Relaxed structures from a DFT study of AlMe2Cl adsorbed on bare CoSi2(111), ending in a Si-Co-Si trilayer

They can include metastable forms and reference structures, such as a clean host or a free molecule. Learned potentials proposed many of the starting structures, and made any amorphous part.

A slab (AlC2ClCo27H6Si54), relaxed in r2SCAN+rVV10 with the first 27 atoms held:
91
Lattice="11.2586 0 0 -5.6293 9.7502 0 0 0 29" pbc="T T F"
Si 0 0 5
Si 3.753 0 5
Si 7.506 0 5
Si -1.876 3.25 5
Si 1.876 3.25 5
Si 5.629 3.25 5
Si -3.753 6.5 5
Si 0 6.5 5
Si 3.753 6.5 5
Co 0 2.167 5.766
Co 3.753 2.167 5.766
Co 7.506 2.167 5.766
Co -1.876 5.417 5.766
Co 1.876 5.417 5.766
Co 5.629 5.417 5.766
Co -3.753 8.667 5.766
Co 0 8.667 5.766
Co 3.753 8.667 5.766
Si 1.876 1.083 6.532
Si 5.629 1.083 6.532
Si 9.382 1.083 6.532
Si 0 4.333 6.532
Si 3.753 4.333 6.532
Si 7.506 4.333 6.532
Si -1.876 7.583 6.532
Si 1.876 7.583 6.532
Si 5.629 7.583 6.532
Si 0.015 2.157 8.037
Si 3.747 2.168 8.038
Si 7.508 2.169 8.045
Si -1.878 5.414 8.045
Si 1.882 5.406 8.043
Si 5.631 5.416 8.038
Si -3.757 8.671 8.039
Si -0.006 8.672 8.047
Si 3.765 8.668 8.043
Co 1.884 1.079 8.838
Co 9.397 1.085 8.838
Co 0.006 4.319 8.838
Co 3.756 4.332 8.842
Co 7.505 4.334 8.846
Co 1.88 7.582 8.847
Co 5.632 7.582 8.842
Co 5.623 1.085 8.85
Co -1.881 7.588 8.851
Si 7.511 0.004 9.561
Si -1.876 3.249 9.624
Si 1.886 3.24 9.639
Si 5.628 3.253 9.632
Si 0 6.493 9.553
Si 3.763 6.495 9.627
Si 7.502 6.5 9.633
Si -5.617 9.747 9.639
Si 3.754 0 9.657
Si 1.884 1.079 11.122
Si 9.414 1.088 11.129
Si 0.012 4.3 11.129
Si 3.757 4.339 11.13
Si 7.505 4.334 11.138
Si 5.627 7.578 11.131
Si 5.616 1.092 11.151
Si -1.889 7.594 11.153
Si 1.895 7.575 11.157
Co 7.512 0.006 11.828
Co -0.001 6.489 11.818
Co -1.866 3.243 11.92
Co 1.886 3.235 11.942
Co 5.62 3.252 11.932
Co -3.757 6.51 11.934
Co 3.754 6.501 11.929
Co -5.612 9.749 11.942
Co 3.751 0.003 12.009
Si 7.509 2.175 12.536
Si -1.883 5.408 12.531
Si 1.877 5.4 12.546
Si 0.006 2.162 12.606
Si 3.75 2.17 12.575
Si 5.632 5.416 12.599
Si -3.755 8.672 12.578
Si 0.01 8.66 12.552
Si 3.766 8.677 12.552
Al 3.735 0.021 14.564
Cl 0.179 8.507 14.755
H 5.163 2.129 15.241
H -3.14 7.551 15.265
C 4.251 1.635 15.581
H 3.461 2.391 15.624
C -3.103 8.592 15.593
H -4.13 8.965 15.633
H 4.422 1.287 16.607
H -2.713 8.604 16.619

A slab (AlC2ClCo27H6Si54), relaxed in r2SCAN+rVV10 with the first 27 atoms held:
91
Lattice="11.2586 0 0 -5.6293 9.7502 0 0 0 29" pbc="T T F"
Si 0 0 5
Si 3.753 0 5
Si 7.506 0 5
Si -1.876 3.25 5
Si 1.876 3.25 5
Si 5.629 3.25 5
Si -3.753 6.5 5
Si 0 6.5 5
Si 3.753 6.5 5
Co 0 2.167 5.766
Co 3.753 2.167 5.766
Co 7.506 2.167 5.766
Co -1.876 5.417 5.766
Co 1.876 5.417 5.766
Co 5.629 5.417 5.766
Co -3.753 8.667 5.766
Co 0 8.667 5.766
Co 3.753 8.667 5.766
Si 1.876 1.083 6.532
Si 5.629 1.083 6.532
Si 9.382 1.083 6.532
Si 0 4.333 6.532
Si 3.753 4.333 6.532
Si 7.506 4.333 6.532
Si -1.876 7.583 6.532
Si 1.876 7.583 6.532
Si 5.629 7.583 6.532
Si -0.005 2.17 8.042
Si 3.762 2.17 8.042
Si 7.51 2.179 8.037
Si -1.875 5.404 8.039
Si 1.88 5.409 8.038
Si 5.633 5.403 8.038
Si -3.751 8.651 8.047
Si 0.006 8.659 8.045
Si 3.752 8.659 8.045
Co 1.879 1.079 8.845
Co 5.642 1.087 8.838
Co 9.377 1.087 8.836
Co 0.003 4.329 8.843
Co 3.757 4.327 8.843
Co 7.51 4.335 8.838
Co 1.879 7.573 8.847
Co -1.875 7.569 8.854
Co 5.634 7.569 8.852
Si -1.877 3.253 9.638
Si 1.88 3.252 9.627
Si 5.638 3.254 9.639
Si 0.005 6.489 9.635
Si 3.754 6.488 9.632
Si -1.868 9.747 9.551
Si 1.881 9.742 9.622
Si 5.627 9.746 9.559
Si 7.509 6.492 9.659
Si 5.661 1.094 11.129
Si 9.37 1.091 11.127
Si 0.014 4.317 11.131
Si 3.753 4.317 11.13
Si 7.512 4.326 11.123
Si 1.882 7.564 11.138
Si 1.882 1.086 11.155
Si -1.873 7.549 11.156
Si 5.634 7.549 11.153
Co -1.86 9.741 11.814
Co 5.627 9.737 11.826
Co 1.881 3.234 11.93
Co 5.644 3.252 11.943
Co 9.38 3.251 11.941
Co -0.001 6.476 11.938
Co 3.76 6.475 11.933
Co 1.884 9.748 11.917
Co 7.508 6.482 12.011
Si 3.771 2.165 12.545
Si -3.747 8.668 12.549
Si 0.014 8.655 12.53
Si 3.747 8.655 12.535
Si -0.012 2.163 12.552
Si 7.51 2.164 12.604
Si -1.877 5.4 12.58
Si 1.878 5.408 12.602
Si 5.631 5.401 12.578
Al 7.474 6.47 14.567
Cl -3.685 8.897 14.75
H 4.933 6.725 15.209
H -1.25 6.442 15.297
H -2.015 4.888 15.633
H 5.51 5.112 15.632
C -2.183 5.969 15.609
C 5.798 6.166 15.571
H -2.391 6.288 16.638
H 6.011 6.504 16.593

A slab (AlC2ClCo27H6Si54), relaxed in r2SCAN+rVV10 with the first 27 atoms held:
91
Lattice="11.2586 0 0 -5.6293 9.7502 0 0 0 29" pbc="T T F"
Si 0 0 5
Si 3.753 0 5
Si 7.506 0 5
Si -1.876 3.25 5
Si 1.876 3.25 5
Si 5.629 3.25 5
Si -3.753 6.5 5
Si 0 6.5 5
Si 3.753 6.5 5
Co 0 2.167 5.766
Co 3.753 2.167 5.766
Co 7.506 2.167 5.766
Co -1.876 5.417 5.766
Co 1.876 5.417 5.766
Co 5.629 5.417 5.766
Co -3.753 8.667 5.766
Co 0 8.667 5.766
Co 3.753 8.667 5.766
Si 1.876 1.083 6.532
Si 5.629 1.083 6.532
Si 9.382 1.083 6.532
Si 0 4.333 6.532
Si 3.753 4.333 6.532
Si 7.506 4.333 6.532
Si -1.876 7.583 6.532
Si 1.876 7.583 6.532
Si 5.629 7.583 6.532
Si -0.008 2.158 8.037
Si 3.76 2.171 8.045
Si 7.52 2.17 8.039
Si -1.874 5.407 8.042
Si 1.886 5.415 8.045
Si 5.637 5.417 8.038
Si -3.758 8.669 8.042
Si 0.015 8.673 8.048
Si 3.765 8.672 8.039
Co 1.871 1.086 8.837
Co 9.383 1.079 8.838
Co 0.003 4.32 8.838
Co 3.764 4.336 8.847
Co 7.513 4.333 8.842
Co -1.871 7.583 8.845
Co 5.635 7.583 8.843
Co 5.645 1.086 8.852
Co 1.889 7.589 8.854
Si 3.756 0.004 9.557
Si 9.383 3.241 9.639
Si 1.885 3.251 9.623
Si 5.64 3.255 9.632
Si 0.007 6.495 9.553
Si 3.766 6.501 9.636
Si 7.506 6.496 9.627
Si 5.627 9.749 9.638
Si 7.515 0.001 9.659
Si 1.864 1.09 11.127
Si 9.393 1.081 11.123
Si 0.007 4.302 11.129
Si 3.773 4.338 11.139
Si 7.521 4.342 11.13
Si 5.651 7.579 11.131
Si 5.662 1.096 11.154
Si -1.875 7.577 11.155
Si 1.909 7.597 11.156
Co 3.763 0.008 11.825
Co 0.017 6.491 11.818
Co -0.001 0.002 11.941
Co -1.87 3.237 11.942
Co 1.882 3.245 11.918
Co 5.655 3.256 11.933
Co -3.736 6.503 11.93
Co 3.774 6.513 11.938
Co 7.524 0.007 12.011
Si 3.761 2.178 12.534
Si -1.865 5.402 12.547
Si 1.894 5.411 12.532
Si 0.005 2.165 12.604
Si 7.521 2.173 12.578
Si 5.638 5.42 12.602
Si -3.755 8.679 12.551
Si 0.003 8.662 12.55
Si 3.768 8.675 12.58
Al 7.522 0.049 14.566
Cl -0.17 8.517 14.753
H 6.05 2.135 15.214
H 3.172 7.61 15.298
C 6.967 1.662 15.568
H 7.741 2.433 15.618
C 3.122 8.656 15.609
H 4.144 9.045 15.631
H 6.791 1.314 16.594
H 2.744 8.679 16.639

A slab (AlC2ClCo27H6Si54), relaxed in r2SCAN+rVV10 with the first 27 atoms held:
91
Lattice="11.2586 0 0 -5.6293 9.7502 0 0 0 29" pbc="T T F"
Si 0 0 5
Si 3.753 0 5
Si 7.506 0 5
Si -1.876 3.25 5
Si 1.876 3.25 5
Si 5.629 3.25 5
Si -3.753 6.5 5
Si 0 6.5 5
Si 3.753 6.5 5
Co 0 2.167 5.766
Co 3.753 2.167 5.766
Co 7.506 2.167 5.766
Co -1.876 5.417 5.766
Co 1.876 5.417 5.766
Co 5.629 5.417 5.766
Co -3.753 8.667 5.766
Co 0 8.667 5.766
Co 3.753 8.667 5.766
Si 1.876 1.083 6.532
Si 5.629 1.083 6.532
Si 9.382 1.083 6.532
Si 0 4.333 6.532
Si 3.753 4.333 6.532
Si 7.506 4.333 6.532
Si -1.876 7.583 6.532
Si 1.876 7.583 6.532
Si 5.629 7.583 6.532
Si 0.005 2.194 8.038
Si 3.745 2.173 8.038
Si 7.52 2.181 8.044
Si -1.872 5.414 8.031
Si 1.881 5.41 8.033
Si 5.634 5.412 8.028
Si -3.743 8.65 8.043
Si -0.001 8.654 8.047
Si 3.758 8.645 8.051
Co 1.867 1.084 8.823
Co 5.633 1.084 8.825
Co 9.402 1.084 8.825
Co 3.758 4.335 8.838
Co 7.51 4.345 8.845
Co 0.005 4.357 8.86
Co -1.862 7.562 8.874
Co 1.864 7.563 8.87
Co 5.643 7.566 8.855
Si 3.749 -0.001 9.582
Si 7.516 0 9.569
Si -1.871 3.255 9.626
Si 1.879 3.251 9.627
Si 5.634 3.261 9.62
Si 3.759 6.495 9.644
Si -5.623 9.739 9.629
Si -3.745 6.497 9.674
Si 0.002 6.491 9.714
Si 1.88 1.083 11.11
Si 5.633 1.142 11.107
Si 9.402 1.074 11.116
Si 3.762 4.32 11.12
Si 7.501 4.338 11.13
Si 5.652 7.561 11.149
Si 0.019 4.335 11.152
Si -1.861 7.578 11.161
Si 1.867 7.567 11.163
Co 7.5 0.007 11.846
Co 3.766 0.013 11.861
Co -1.864 3.233 11.921
Co 1.877 3.231 11.926
Co 5.639 3.269 11.928
Co 3.755 6.504 11.942
Co -5.616 9.739 11.928
Co -3.724 6.507 12.05
Co -0.001 6.464 12.104
Si -1.922 5.34 12.545
Si 3.75 8.684 12.54
Si 0.002 8.774 12.537
Si 0.003 2.141 12.595
Si 3.761 2.166 12.578
Si 7.509 2.16 12.552
Si 1.957 5.348 12.573
Si 5.603 5.408 12.621
Si -3.731 8.7 12.57
Cl -0.024 7.451 14.268
Al 7.29 6.376 14.528
H 5.635 8.335 15.088
H 8.236 4.018 15.164
C 8.215 5.015 15.608
C 6.397 7.752 15.608
H -2.004 5.295 15.807
H -4.127 8.461 16.007
H 5.931 7.26 16.468
H 7.713 4.948 16.58

A slab (AlC2ClCo27H6Si54), relaxed in r2SCAN+rVV10 with the first 27 atoms held:
91
Lattice="11.2586 0 0 -5.6293 9.7502 0 0 0 29" pbc="T T F"
Si 0 0 5
Si 3.753 0 5
Si 7.506 0 5
Si -1.876 3.25 5
Si 1.876 3.25 5
Si 5.629 3.25 5
Si -3.753 6.5 5
Si 0 6.5 5
Si 3.753 6.5 5
Co 0 2.167 5.766
Co 3.753 2.167 5.766
Co 7.506 2.167 5.766
Co -1.876 5.417 5.766
Co 1.876 5.417 5.766
Co 5.629 5.417 5.766
Co -3.753 8.667 5.766
Co 0 8.667 5.766
Co 3.753 8.667 5.766
Si 1.876 1.083 6.532
Si 5.629 1.083 6.532
Si 9.382 1.083 6.532
Si 0 4.333 6.532
Si 3.753 4.333 6.532
Si 7.506 4.333 6.532
Si -1.876 7.583 6.532
Si 1.876 7.583 6.532
Si 5.629 7.583 6.532
Si -0.005 2.158 8.04
Si 3.756 2.162 8.049
Si 7.513 2.161 8.04
Si -1.879 5.426 8.041
Si 5.631 5.428 8.045
Si -3.763 8.661 8.039
Si 0.015 8.662 8.036
Si 3.758 8.675 8.032
Si 1.879 5.426 8.052
Co 1.872 1.073 8.838
Co 5.637 1.07 8.835
Co 9.386 1.087 8.848
Co -0.004 4.334 8.841
Co 7.51 4.338 8.847
Co -1.871 7.592 8.823
Co 1.895 7.585 8.838
Co 3.758 4.341 8.87
Co 5.621 7.583 8.855
Si 1.87 3.246 9.556
Si 5.642 3.241 9.561
Si 9.379 3.247 9.63
Si -3.749 6.507 9.583
Si 0.01 6.506 9.583
Si -1.875 9.749 9.617
Si 1.886 9.747 9.632
Si 5.625 9.747 9.641
Si 3.759 6.502 9.661
Si 1.873 1.065 11.125
Si 5.637 1.054 11.118
Si 9.382 1.095 11.13
Si -0.02 4.33 11.14
Si -1.861 7.597 11.107
Si 1.899 7.593 11.123
Si 7.505 4.345 11.152
Si 3.775 4.37 11.194
Si 5.621 7.586 11.158
Co 5.629 3.23 11.821
Co 1.876 3.257 11.83
Co -0.001 0.004 11.943
Co 9.372 3.263 11.939
Co -3.743 6.523 11.851
Co 0.017 6.51 11.862
Co -1.874 9.741 11.919
Co 1.874 9.74 11.936
Co 3.756 6.514 12.031
Si 7.506 2.145 12.534
Si 3.747 2.151 12.484
Si -1.862 5.445 12.526
Si 1.849 5.409 12.537
Si -0.002 2.169 12.551
Si -3.748 8.677 12.555
Si -0.005 8.662 12.566
Si 3.747 8.723 12.567
Si 5.67 5.397 12.669
Al 3.644 6.691 14.335
C 6.047 5.056 14.524
H 6.941 4.427 14.557
Cl 1.93 5.311 14.936
H 5.243 4.505 15.025
H 6.266 5.974 15.072
H 5.159 8.086 15.848
C 4.249 7.5 15.992
H 3.475 8.182 16.357
H 4.429 6.756 16.771

A slab (AlC2ClCo27H6Si54), relaxed in r2SCAN+rVV10 with the first 27 atoms held:
91
Lattice="11.2586 0 0 -5.6293 9.7502 0 0 0 29" pbc="T T F"
Si 0 0 5
Si 3.753 0 5
Si 7.506 0 5
Si -1.876 3.25 5
Si 1.876 3.25 5
Si 5.629 3.25 5
Si -3.753 6.5 5
Si 0 6.5 5
Si 3.753 6.5 5
Co 0 2.167 5.766
Co 3.753 2.167 5.766
Co 7.506 2.167 5.766
Co -1.876 5.417 5.766
Co 1.876 5.417 5.766
Co 5.629 5.417 5.766
Co -3.753 8.667 5.766
Co 0 8.667 5.766
Co 3.753 8.667 5.766
Si 1.876 1.083 6.532
Si 5.629 1.083 6.532
Si 9.382 1.083 6.532
Si 0 4.333 6.532
Si 3.753 4.333 6.532
Si 7.506 4.333 6.532
Si -1.876 7.583 6.532
Si 1.876 7.583 6.532
Si 5.629 7.583 6.532
Si -0.006 2.16 8.032
Si 7.519 2.16 8.04
Si -1.863 5.404 8.04
Si 1.869 5.406 8.045
Si 5.636 5.415 8.049
Si -3.752 8.677 8.036
Si -0.004 8.656 8.041
Si 3.758 8.669 8.04
Si 3.748 2.158 8.052
Co 1.871 1.092 8.838
Co 5.635 1.072 8.842
Co 9.382 1.076 8.848
Co 7.522 4.326 8.839
Co -1.881 7.575 8.823
Co 1.874 7.578 8.845
Co 5.642 7.588 8.833
Co 0.008 4.317 8.856
Co 3.748 4.326 8.87
Si 0.003 0.001 9.632
Si -1.867 3.239 9.642
Si 5.64 3.24 9.56
Si -3.747 6.493 9.616
Si -0.003 6.491 9.582
Si 3.758 6.509 9.556
Si -1.882 9.746 9.584
Si 1.885 9.74 9.631
Si 1.877 3.245 9.662
Si 1.866 1.084 11.123
Si 5.652 1.052 11.141
Si 9.381 1.062 11.13
Si 7.53 4.323 11.126
Si -1.887 7.575 11.107
Si 5.661 7.59 11.116
Si 0.01 4.31 11.159
Si 3.72 4.317 11.195
Si 1.875 7.56 11.15
Co 5.631 3.232 11.835
Co -0.018 6.484 11.85
Co 3.778 6.497 11.815
Co 9.386 3.233 11.945
Co -3.74 6.494 11.918
Co -5.612 9.74 11.935
Co -1.887 9.747 11.864
Co 1.878 9.721 11.94
Co 1.87 3.233 12.032
Si 3.778 2.135 12.543
Si 5.652 5.409 12.483
Si -0.027 8.655 12.528
Si 3.778 8.667 12.532
Si -0.039 2.121 12.569
Si 7.51 2.153 12.554
Si -1.883 5.407 12.555
Si -3.742 8.656 12.565
Si 1.882 5.453 12.665
Al 1.77 3.056 14.337
C 1.997 5.952 14.519
H 2.097 7.041 14.551
Cl 3.818 2.255 14.942
H 2.879 5.531 15.016
H 1.095 5.685 15.072
H -0.192 3.688 15.85
C 0.768 3.188 15.993
H 0.558 2.18 16.363
H 1.327 3.716 16.77

A slab (AlC2ClCo27H6Si54), relaxed in r2SCAN+rVV10 with the first 27 atoms held:
91
Lattice="11.2586 0 0 -5.6293 9.7502 0 0 0 29" pbc="T T F"
Si 0 0 5
Si 3.753 0 5
Si 7.506 0 5
Si -1.876 3.25 5
Si 1.876 3.25 5
Si 5.629 3.25 5
Si -3.753 6.5 5
Si 0 6.5 5
Si 3.753 6.5 5
Co 0 2.167 5.766
Co 3.753 2.167 5.766
Co 7.506 2.167 5.766
Co -1.876 5.417 5.766
Co 1.876 5.417 5.766
Co 5.629 5.417 5.766
Co -3.753 8.667 5.766
Co 0 8.667 5.766
Co 3.753 8.667 5.766
Si 1.876 1.083 6.532
Si 5.629 1.083 6.532
Si 9.382 1.083 6.532
Si 0 4.333 6.532
Si 3.753 4.333 6.532
Si 7.506 4.333 6.532
Si -1.876 7.583 6.532
Si 1.876 7.583 6.532
Si 5.629 7.583 6.532
Si -0.001 2.171 8.028
Si 3.753 2.181 8.038
Si 7.514 2.182 8.04
Si -1.877 5.402 8.038
Si 1.882 5.4 8.044
Si 5.634 5.405 8.033
Si -3.762 8.656 8.045
Si 0.005 8.662 8.042
Si 3.763 8.664 8.046
Co 1.869 1.088 8.827
Co 5.634 1.095 8.846
Co 9.395 1.096 8.827
Co 0.002 4.314 8.838
Co 3.763 4.331 8.858
Co 7.508 4.33 8.852
Co -1.876 7.578 8.861
Co 1.885 7.577 8.855
Co 5.63 7.567 8.851
Si 3.746 0.007 9.509
Si 7.518 0.007 9.537
Si -1.874 3.252 9.643
Si 1.883 3.252 9.63
Si 0.005 6.481 9.579
Si 3.759 6.487 9.649
Si 7.506 6.492 9.637
Si -5.625 9.741 9.577
Si 5.637 3.255 9.657
Si 1.866 1.102 11.118
Si 9.413 1.101 11.11
Si 0.017 4.291 11.12
Si 3.756 4.32 11.145
Si 7.514 4.322 11.136
Si 5.634 7.546 11.142
Si 5.646 1.079 11.158
Si -1.867 7.538 11.18
Si 1.878 7.559 11.171
Co 7.541 0.002 11.789
Co 0.009 6.452 11.842
Co -1.889 9.739 11.757
Co 1.881 3.231 11.941
Co -5.615 9.739 11.86
Co -1.868 3.244 11.957
Co 5.642 3.24 11.973
Co 3.757 6.485 11.963
Co 7.501 6.479 11.977
Si 3.752 2.142 12.528
Si 7.524 2.145 12.527
Si -3.748 8.675 12.508
Si 3.767 8.67 12.497
Si 0.005 2.147 12.581
Si -1.836 5.399 12.581
Si 1.872 5.397 12.572
Si 5.606 5.399 12.611
Si 0.012 8.657 12.564
Al 7.527 6.293 14.306
C 0.084 8.75 14.452
H 5.706 0.043 14.775
H 1.002 8.271 14.8
H -0.773 8.236 14.89
Cl -3.68 8.524 14.88
H 7.519 4.223 15.775
C 7.528 5.298 15.969
H -2.844 5.53 16.564
H 6.649 5.543 16.57

A slab (AlC2ClCo27H6Si54), relaxed in rev-vdW-DF2 with the first 27 atoms held:
91
Lattice="11.3464 0 0 -5.6732 9.8263 0 0 0 29.2262" pbc="T T F"
Si 0 0 5.039
Si 3.782 0 5.039
Si 7.564 0 5.039
Si -1.891 3.275 5.039
Si 1.891 3.275 5.039
Si 5.673 3.275 5.039
Si -3.782 6.551 5.039
Si 0 6.551 5.039
Si 3.782 6.551 5.039
Co 0 2.184 5.811
Co 3.782 2.184 5.811
Co 7.565 2.184 5.811
Co -1.891 5.459 5.811
Co 1.891 5.459 5.811
Co 5.673 5.459 5.811
Co -3.782 8.735 5.811
Co 0 8.735 5.811
Co 3.782 8.735 5.811
Si 1.891 1.091 6.583
Si 5.673 1.091 6.583
Si 9.455 1.091 6.583
Si 0 4.367 6.583
Si 3.782 4.367 6.583
Si 7.564 4.367 6.583
Si -1.891 7.642 6.583
Si 1.891 7.642 6.583
Si 5.673 7.642 6.583
Si -0.014 2.172 8.098
Si 3.789 2.187 8.108
Si 7.579 2.187 8.099
Si -1.889 5.445 8.104
Si 1.901 5.456 8.108
Si 5.681 5.458 8.1
Si -3.789 8.737 8.103
Si 0.016 8.739 8.112
Si 3.795 8.739 8.099
Co 1.881 1.097 8.907
Co 5.692 1.095 8.925
Co 9.451 1.085 8.914
Co 0.003 4.349 8.908
Co 3.793 4.367 8.92
Co 7.571 4.365 8.915
Co -1.887 7.639 8.913
Co 1.907 7.649 8.924
Co 5.68 7.641 8.914
Si 3.783 0.004 9.63
Si 0.008 6.543 9.639
Si 1.9 3.276 9.713
Si 5.685 3.28 9.725
Si 9.456 3.265 9.729
Si 3.797 6.549 9.721
Si 7.563 6.544 9.715
Si 5.669 9.824 9.726
Si 1.899 9.824 9.754
Si 1.874 1.099 11.218
Si 5.708 1.101 11.248
Si 9.459 1.085 11.222
Si 0.006 4.338 11.22
Si 3.803 4.368 11.234
Si 7.58 4.375 11.222
Si -1.893 7.63 11.241
Si 5.698 7.636 11.222
Si 1.926 7.65 11.245
Co 3.789 0.007 11.908
Co 0.018 6.545 11.921
Co 11.343 0.001 12.046
Co 1.896 3.27 12.027
Co 5.701 3.278 12.045
Co 9.461 3.261 12.048
Co -3.767 6.55 12.037
Co 3.807 6.559 12.038
Co 1.903 9.822 12.135
Si 0.005 2.182 12.739
Si 3.789 2.192 12.67
Si 7.579 2.187 12.714
Si -1.877 5.446 12.692
Si 1.905 5.455 12.672
Si 5.683 5.459 12.745
Si -3.784 8.743 12.684
Si -0.011 8.725 12.672
Si 3.799 8.734 12.71
Al 1.909 9.794 14.718
Cl -0.253 8.646 14.9
H 2.982 7.463 15.347
H 6.292 2.169 15.415
C 3.028 8.496 15.722
C 7.18 1.614 15.751
H 8.028 2.318 15.775
H 4.09 8.788 15.772
H 6.998 1.283 16.789
H 2.637 8.501 16.755

A slab (AlC2ClCo27H6Si54), relaxed in vdW-DF2 with the first 27 atoms held:
91
Lattice="11.6053 0 0 -5.8027 10.0505 0 0 0 29.8932" pbc="T T F"
Si 0 0 5.154
Si 3.869 0 5.154
Si 7.737 0 5.154
Si -1.934 3.35 5.154
Si 1.934 3.35 5.154
Si 5.802 3.35 5.154
Si -3.869 6.7 5.154
Si 0 6.7 5.154
Si 3.869 6.7 5.154
Co 0 2.234 5.944
Co 3.869 2.234 5.944
Co 7.737 2.234 5.944
Co -1.934 5.584 5.944
Co 1.934 5.584 5.944
Co 5.802 5.584 5.944
Co -3.869 8.934 5.944
Co 0 8.934 5.944
Co 3.869 8.934 5.944
Si 1.934 1.116 6.733
Si 5.802 1.116 6.733
Si 9.671 1.116 6.733
Si 0 4.466 6.733
Si 3.869 4.466 6.733
Si 7.737 4.466 6.733
Si -1.934 7.817 6.733
Si 1.934 7.817 6.733
Si 5.802 7.817 6.733
Si -0.021 2.208 8.279
Si 3.882 2.232 8.291
Si 7.755 2.24 8.272
Si -1.927 5.57 8.285
Si 1.946 5.587 8.292
Si 5.815 5.584 8.28
Si -3.876 8.941 8.284
Si 0.015 8.944 8.294
Si 3.889 8.938 8.274
Co 1.926 1.122 9.11
Co 5.833 1.121 9.136
Co 9.656 1.1 9.133
Co 0.007 4.44 9.112
Co 3.88 4.469 9.128
Co 7.75 4.466 9.12
Co -1.932 7.82 9.117
Co 1.953 7.835 9.141
Co 5.811 7.816 9.12
Si 0.006 6.691 9.827
Si 3.872 0.007 9.873
Si 1.947 3.345 9.949
Si 7.736 6.695 9.945
Si 0 -0.001 9.963
Si 9.675 3.334 9.964
Si 5.817 3.358 9.957
Si 3.886 6.7 9.961
Si 1.937 10.047 10.034
Si 1.936 1.112 11.484
Si 5.843 1.143 11.512
Si 9.661 1.098 11.502
Si 0.013 4.419 11.489
Si 3.895 4.47 11.505
Si 7.764 4.48 11.482
Si -1.939 7.803 11.513
Si 1.975 7.84 11.527
Si 5.835 7.809 11.487
Co 0.024 6.682 12.144
Co 3.901 0.001 12.206
Co 0.001 0.001 12.323
Co 1.948 3.336 12.306
Co 9.682 3.327 12.329
Co 5.843 3.365 12.316
Co -3.851 6.702 12.312
Co 3.895 6.716 12.325
Co 1.925 10.049 12.502
Si 3.885 2.24 12.994
Si 7.754 2.242 13.041
Si -1.925 5.564 12.99
Si 1.96 5.57 12.977
Si -3.865 8.946 13.017
Si -0.013 8.896 12.992
Si 3.89 8.938 13.028
Si 0.017 2.233 13.056
Si 5.809 5.588 13.069
Al 7.498 0.1 15.236
Cl -0.204 8.551 15.297
H 5.708 1.983 15.671
H 3.25 8.159 15.951
C 6.63 1.639 16.146
H 7.296 2.503 16.24
H 4.063 9.706 16.214
C 3.095 9.194 16.265
H 6.38 1.305 17.161
H 2.787 9.18 17.318

A slab (AlC2ClCo27H6Si54), relaxed in rev-vdW-DF2 with the first 27 atoms held:
91
Lattice="11.3464 0 0 -5.6732 9.8263 0 0 0 29.2262" pbc="T T F"
Si 0 0 5.039
Si 3.782 0 5.039
Si 7.564 0 5.039
Si -1.891 3.275 5.039
Si 1.891 3.275 5.039
Si 5.673 3.275 5.039
Si -3.782 6.551 5.039
Si 0 6.551 5.039
Si 3.782 6.551 5.039
Co 0 2.184 5.811
Co 3.782 2.184 5.811
Co 7.565 2.184 5.811
Co -1.891 5.459 5.811
Co 1.891 5.459 5.811
Co 5.673 5.459 5.811
Co -3.782 8.735 5.811
Co 0 8.735 5.811
Co 3.782 8.735 5.811
Si 1.891 1.091 6.583
Si 5.673 1.091 6.583
Si 9.455 1.091 6.583
Si 0 4.367 6.583
Si 3.782 4.367 6.583
Si 7.564 4.367 6.583
Si -1.891 7.642 6.583
Si 1.891 7.642 6.583
Si 5.673 7.642 6.583
Si 0 2.188 8.086
Si 3.78 2.198 8.101
Si 7.576 2.199 8.103
Si -1.892 5.443 8.101
Si 1.897 5.441 8.107
Si 5.679 5.449 8.096
Si -3.795 8.729 8.111
Si 0.004 8.731 8.108
Si 3.797 8.736 8.108
Co 1.88 1.101 8.896
Co 5.678 1.106 8.918
Co 9.474 1.106 8.899
Co 0.002 4.345 8.907
Co 3.794 4.365 8.93
Co 7.567 4.365 8.927
Co -1.895 7.636 8.929
Co 1.902 7.636 8.922
Co 5.674 7.628 8.922
Si 3.774 0.007 9.597
Si 7.58 0.009 9.618
Si -1.888 3.277 9.73
Si 1.898 3.278 9.717
Si 5.681 3.282 9.745
Si 0.006 6.532 9.65
Si 3.79 6.54 9.733
Si 7.562 6.543 9.728
Si -5.667 9.817 9.683
Si 1.88 1.118 11.203
Si 9.496 1.111 11.204
Si 0.02 4.327 11.209
Si 3.783 4.355 11.237
Si 7.574 4.361 11.235
Si 5.678 7.612 11.233
Si 5.686 1.089 11.252
Si -1.888 7.604 11.27
Si 1.896 7.626 11.258
Co 7.603 0.007 11.884
Co 0.009 6.512 11.924
Co -1.908 9.818 11.865
Co 1.895 3.263 12.047
Co -5.653 9.817 11.99
Co -1.879 3.276 12.06
Co 5.685 3.27 12.076
Co 3.784 6.541 12.061
Co 7.556 6.535 12.092
Si 3.796 8.742 12.645
Si -3.776 8.75 12.646
Si 0.007 2.167 12.73
Si 3.779 2.161 12.672
Si 7.584 2.164 12.659
Si -1.842 5.45 12.704
Si 1.883 5.448 12.704
Si 5.642 5.447 12.74
Si 0.014 8.73 12.68
Al 7.596 6.295 14.45
C 0.091 8.822 14.578
H 5.784 0.049 14.898
H 1.004 8.319 14.928
H -0.787 8.33 15.019
Cl -3.682 8.465 15.146
H 7.581 4.087 15.74
C 7.584 5.148 16.03
H 6.692 5.343 16.644
H -2.874 5.335 16.653
